Relaxed surfaces of Cu2ZnSiTe4 (I-4)

Miller indices refer to the conventional cell with roughly a = 6.0 Å, c = 11.9 Å. A slab's termination, or an adsorbate's site, needn't be the most stable one. Unless it was free, the lattice is the bulk crystal's, which may come from another functional.

A (101) slab (12 Cu, 6 Si, 24 Te and 6 Zn atoms), relaxed in r2SCAN with the first 22 atoms held:
48
Lattice="7.2895 0 0 -2.3745 10.9157 0 0 0 30.2935" pbc="T T F"
Te 3.62 3.269 11.757
Te -1.212 8.727 11.757
Cu 1.187 2.748 12.475
Cu 3.645 8.205 12.475
Te 0.021 4.964 13.131
Te 2.479 10.422 13.131
Zn 4.832 4.389 13.811
Zn 0 9.847 13.811
Te 1.142 1.151 14.512
Te 3.6 6.609 14.512
Si 6.019 0.572 15.147
Si 1.187 6.03 15.147
Te 4.797 2.712 15.842
Te -0.035 8.17 15.842
Cu 2.374 2.213 16.483
Cu 4.832 7.671 16.483
Te 1.162 4.376 17.102
Te 3.62 9.834 17.102
Cu 6.019 3.854 17.819
Cu 1.187 9.312 17.819
Te 2.396 0.613 18.475
Te 4.853 6.071 18.475
Te 2.458 4.221 7.698
Te 5.09 9.521 7.651
Cu 3.241 1.978 8.096
Zn 3.017 8.807 8.883
Zn 0.29 3.564 9.008
Te 5.998 5.589 8.986
Te 1.254 10.774 9.17
Si 3.707 4.939 9.835
Si -1.2 10.335 9.785
Te -0.038 1.566 10.552
Te 2.39 7.018 10.569
Cu 4.786 1.094 11.115
Cu -0.102 6.513 11.074
Zn 7.224 0.014 19.22
Zn 2.413 5.447 19.253
Te 5.992 2.257 19.806
Te 1.099 7.689 19.789
Si 3.564 1.755 20.496
Si -1.288 7.026 20.565
Te 4.707 9.161 21.192
Cu -0.077 3.828 21.32
Te 2.423 3.857 21.31
Cu 2.065 9.272 21.436
Cu -0.441 10.022 22.024
Te -1.188 5.682 22.577
Te 3.852 0.448 22.661

A (102) slab (10 Cu, 5 Si, 20 Te and 5 Zn atoms), relaxed in r2SCAN with the first 8 atoms held:
40
Lattice="5.9856 0 0 0 16.8582 0 0 0 22.7615" pbc="T T F"
Te 1.518 16.825 11.344
Cu 2.993 2.053 11.389
Te 1.543 4.157 11.417
Si 2.993 6.268 11.389
Te 1.475 8.33 11.41
Zn 2.993 10.483 11.389
Te 1.45 12.618 11.386
Cu 2.993 14.697 11.389
Te 1.492 12.774 6.722
Te 1.392 4.35 6.833
Te 1.203 8.649 7.089
Te 1.309 0.101 7.181
Cu 2.508 2.302 7.739
Cu 2.329 6.499 7.745
Zn 2.642 14.839 7.809
Si 2.107 10.757 8.062
Cu 0.339 12.392 9.033
Zn 0.189 4.232 9.078
Te 4.387 10.561 9.153
Si 5.931 0.008 9.3
Te 4.488 2.104 9.312
Te 4.366 6.274 9.257
Cu 5.955 8.272 9.302
Te 4.666 14.605 9.365
Te 4.529 2.098 13.442
Te 4.544 6.387 13.444
Cu -0.001 4.258 13.477
Te 4.516 10.399 13.546
Si 5.906 12.529 13.512
Te 4.423 14.628 13.504
Zn 0.015 16.69 13.511
Cu 0.271 8.446 13.693
Si 2.608 2.078 14.991
Zn 2.521 6.441 15.05
Cu 2.442 10.376 15.028
Cu 2.46 14.661 15.038
Te 1.235 12.557 15.619
Te 1.488 0 15.745
Te 1.411 4.093 15.699
Te 1.293 8.374 16.024
